Relaxed point defects in ZnSnO3 (R-3)

Each is one defect in a periodic cell, named by the atoms that it adds and removes. Nearby atoms may have rearranged, and its site needn't be the most stable one. Unless it was free, the lattice is the bulk crystal's, which may come from another functional.

One Zn vacancy (O48Sn16Zn15, net moment 2 μB), relaxed in r2SCAN:
79
Lattice="5.2996 9.1792 0 0 -18.3584 0 0 6.1195 -9.3723" pbc="T T T"
Zn 0.011 -9.213 -8.924
Zn 2.673 -4.563 -8.924
Zn 0 0 -8.929
Zn 2.615 4.597 -8.924
O 1.036 -10.761 -8.162
O 0.819 -7.489 -8.173
O 3.693 -6.179 -8.229
O 0.777 -4.726 -8.173
O 3.502 -2.902 -8.162
O 1.037 -1.57 -8.186
O 3.401 -0.108 -8.229
O 0.841 1.683 -8.186
O 3.704 3.036 -8.173
O 0.762 4.484 -8.162
O 3.505 6.288 -8.229
O 3.422 9.066 -8.186
Sn 2.644 -7.639 -7.273
Sn 2.662 1.53 -7.273
Sn 5.293 6.109 -7.273
Sn 0 -12.239 -7.114
Sn 0 -6.119 -6.768
Sn 2.636 -1.525 -6.82
Sn 0.003 3.045 -6.82
Sn 2.661 7.659 -6.82
O 1.882 -9.043 -5.891
O 1.835 -6.249 -5.881
O 4.473 -4.541 -5.949
O 1.591 -3.028 -5.891
O 4.43 -1.603 -5.949
O 1.87 0.13 -5.901
O 4.27 1.535 -5.881
O 1.827 2.891 -5.891
O 4.494 4.714 -5.881
O 1.696 6.144 -5.949
O 4.477 7.495 -5.901
O 4.253 10.734 -5.901
Zn 0.014 -9.259 -5.076
Zn 2.712 -4.538 -5.076
Zn 0 0 -5.127
Zn 2.574 4.617 -5.076
Zn 2.653 -7.647 -4.258
Zn 2.65 1.525 -4.258
Zn 5.296 6.121 -4.258
O 1.15 -13.891 -3.508
O 0.855 -10.417 -3.508
O 3.704 -9.205 -3.495
O 0.785 -7.758 -3.482
O 3.467 -5.973 -3.474
O 1.026 -4.621 -3.482
O 3.294 -3.23 -3.508
O 0.82 -1.369 -3.495
O 3.693 -0.015 -3.474
O 0.776 1.395 -3.495
O 3.488 3.199 -3.482
O 3.44 5.989 -3.474
Sn 0.006 -15.29 -2.607
Sn 2.64 -10.708 -2.607
Sn 0 -6.119 -2.577
Sn 2.654 -1.539 -2.607
Sn 0.008 -9.172 -2.081
Sn 2.64 -4.586 -2.081
Sn 0 0 -2.102
Sn 2.652 4.579 -2.081
O 1.856 -12.107 -1.223
O 1.831 -9.34 -1.167
O 4.533 -7.514 -1.21
O 1.597 -6.089 -1.193
O 4.486 -4.733 -1.223
O 1.873 -2.924 -1.167
O 4.257 -1.518 -1.223
O 1.825 -0.169 -1.21
O 4.527 1.662 -1.193
O 1.595 3.084 -1.167
O 4.475 4.428 -1.193
O 4.241 7.683 -1.21
Zn 0 -12.239 -0.432
Zn 2.668 -7.651 -0.442
Zn 2.639 1.515 -0.442
Zn 5.292 6.136 -0.442
